Relaxed structures: Fm-3m KBr(100) on Fm-3m SnTe(100)

1 cell of KBr(100) on 1 of SnTe(100), with [01-1] along [011]; the film is strained by −3.2% and −3.2% in the plane and +0.5% along its normal. The learned potential PET-MAD placed the film on the substrate, for up to three pairs of terminations. DFT then relaxed up to 6 Å on each side of the interface, with the rest of the substrate held and the rest of the film rigid, and the same atoms of each slab alone.

The interface (6 Br, 6 K, 7 Sn and 7 Te atoms), relaxed in r2SCAN+rVV10:
26
Lattice="4.4811 0 0 0 4.4811 0 0 0 53.76" pbc="T T F"
Te 2.231 2.232 7.434
Sn 0 0.02 7.538
Sn 2.232 2.244 10.455
Te 4.465 4.472 10.521
Sn 0 0 13.755
Te 2.24 2.24 13.755
Te 0 0 16.923
Sn 2.24 2.24 16.923
Sn 0 0 20.092
Te 2.24 2.24 20.092
Sn 2.243 2.238 23.328
Te 4.442 4.47 23.313
Sn 0.054 0.006 26.347
Te 2.168 2.215 26.401
Br 0.12 4.478 29.845
K 2.361 2.235 29.893
K 0.13 0.011 33.167
Br 2.371 2.249 33.159
K 2.375 2.238 36.449
Br 0.134 4.479 36.449
Br 2.375 2.238 39.739
K 0.134 4.479 39.739
Br 0.141 0.003 43.023
K 2.383 2.244 43.032
Br 2.375 2.241 46.326
K 0.135 4.48 46.303

The strained slab of Fm-3m KBr(100) alone (6 Br and 6 K atoms), relaxed in r2SCAN+rVV10:
12
Lattice="4.4811 0 0 0 4.4811 0 0 0 30.24" pbc="T T F"
K 2.379 2.234 6.912
Br 0.137 4.477 6.89
Br 2.367 2.239 10.192
K 0.126 4.478 10.181
K 2.375 2.238 13.473
Br 0.134 4.479 13.473
Br 2.375 2.238 16.763
K 0.134 4.479 16.763
Br 0.141 0.003 20.046
K 2.383 2.244 20.056
K 0.135 4.48 23.326
Br 2.375 2.241 23.35
